Relaxed structures: Pm-3m BaSnO3(110) on F-43m GaAs(110)

1 cell of BaSnO3(110) on 1 of GaAs(110), with [001] along [1-10]; the film is strained by −3.1% and −3.1% in the plane and +2.1% along its normal. The learned potential PET-MAD placed the film on the substrate, for up to three pairs of terminations. DFT then relaxed up to 6 Å on each side of the interface, with the rest of the substrate held and the rest of the film rigid, and the same atoms of each slab alone.

The interface (12 As, 7 Ba, 12 Ga, 21 O and 7 Sn atoms), relaxed in r2SCAN+rVV10:
59
Lattice="3.9949 0 0 0 5.6497 0 0 0 57.6" pbc="T T F"
As 3.987 1.229 6.683
Ga 1.99 2.421 7.352
Ga 3.994 0.015 8.836
As 1.995 4.246 8.936
As 3.994 1.387 10.902
Ga 1.997 2.811 10.934
Ga 0 0 12.915
As 1.998 4.237 12.915
As 0 1.412 14.913
Ga 1.998 2.825 14.913
Ga 0 0 16.91
As 1.998 4.237 16.91
As 0 1.412 18.908
Ga 1.998 2.825 18.908
Ga 0 0 20.905
As 1.998 4.237 20.905
As 0 1.412 22.903
Ga 1.998 2.825 22.903
As 1.992 4.237 24.901
Ga 3.99 5.646 24.899
As 3.982 1.437 26.878
Ga 1.984 2.845 26.922
Ga 3.99 5.572 28.771
As 1.984 4.143 28.972
O 0.052 0.859 30.468
Ba 2.065 2.18 31.72
Sn 0.077 5.106 31.898
O 2.073 4.982 32.03
O 0.072 3.536 33.186
O 0.076 0.787 33.399
Sn 0.073 2.247 34.802
O 2.07 2.267 34.819
Ba 2.071 5.066 34.829
O 0.073 0.836 36.289
O 0.073 3.661 36.289
Ba 2.07 2.248 37.778
Sn 0.073 5.073 37.778
O 2.07 5.073 37.778
O 0.073 0.836 39.266
O 0.073 3.661 39.266
Sn 0.073 2.248 40.755
O 2.07 2.248 40.755
Ba 2.07 5.073 40.755
O 0.073 0.836 42.244
O 0.073 3.661 42.244
Ba 2.07 2.248 43.732
Sn 0.073 5.073 43.732
O 2.07 5.073 43.732
O 0.073 0.836 45.221
O 0.073 3.661 45.221
Sn 0.073 2.249 46.72
O 2.071 2.256 46.708
Ba 2.069 5.052 46.665
O 0.073 0.719 48.048
O 0.072 3.566 48.322
Sn 0.074 5.136 49.631
O 2.07 4.753 49.832
Ba 2.07 2.128 49.862
O 0.072 0.963 50.899

The strained slab of Pm-3m BaSnO3(110) alone (7 Ba, 21 O and 7 Sn atoms), relaxed in r2SCAN+rVV10:
35
Lattice="3.9949 0 0 0 5.6497 0 0 0 33.6" pbc="T T F"
O 0.06 0.971 6.66
Ba 2.058 2.164 7.67
O 2.058 4.797 7.761
Sn 0.06 5.164 7.937
O 0.06 3.597 9.239
O 0.06 0.754 9.51
Sn 0.06 2.278 10.837
O 2.058 2.283 10.86
Ba 2.058 5.079 10.885
O 0.06 0.862 12.335
O 0.06 3.687 12.335
Ba 2.058 2.275 13.824
Sn 0.06 5.099 13.824
O 2.058 5.099 13.824
O 0.06 0.862 15.312
O 0.06 3.687 15.312
Sn 0.06 2.275 16.801
O 2.058 2.275 16.801
Ba 2.058 5.099 16.801
O 0.06 0.862 18.29
O 0.06 3.687 18.29
Ba 2.058 2.275 19.778
Sn 0.06 5.099 19.778
O 2.058 5.099 19.778
O 0.06 0.862 21.267
O 0.06 3.687 21.267
Ba 2.057 5.079 22.711
Sn 0.06 2.275 22.766
O 2.058 2.282 22.754
O 0.06 0.745 24.094
O 0.059 3.592 24.368
Sn 0.061 5.162 25.677
Ba 2.057 2.155 25.908
O 2.058 4.779 25.878
O 0.059 0.989 26.945
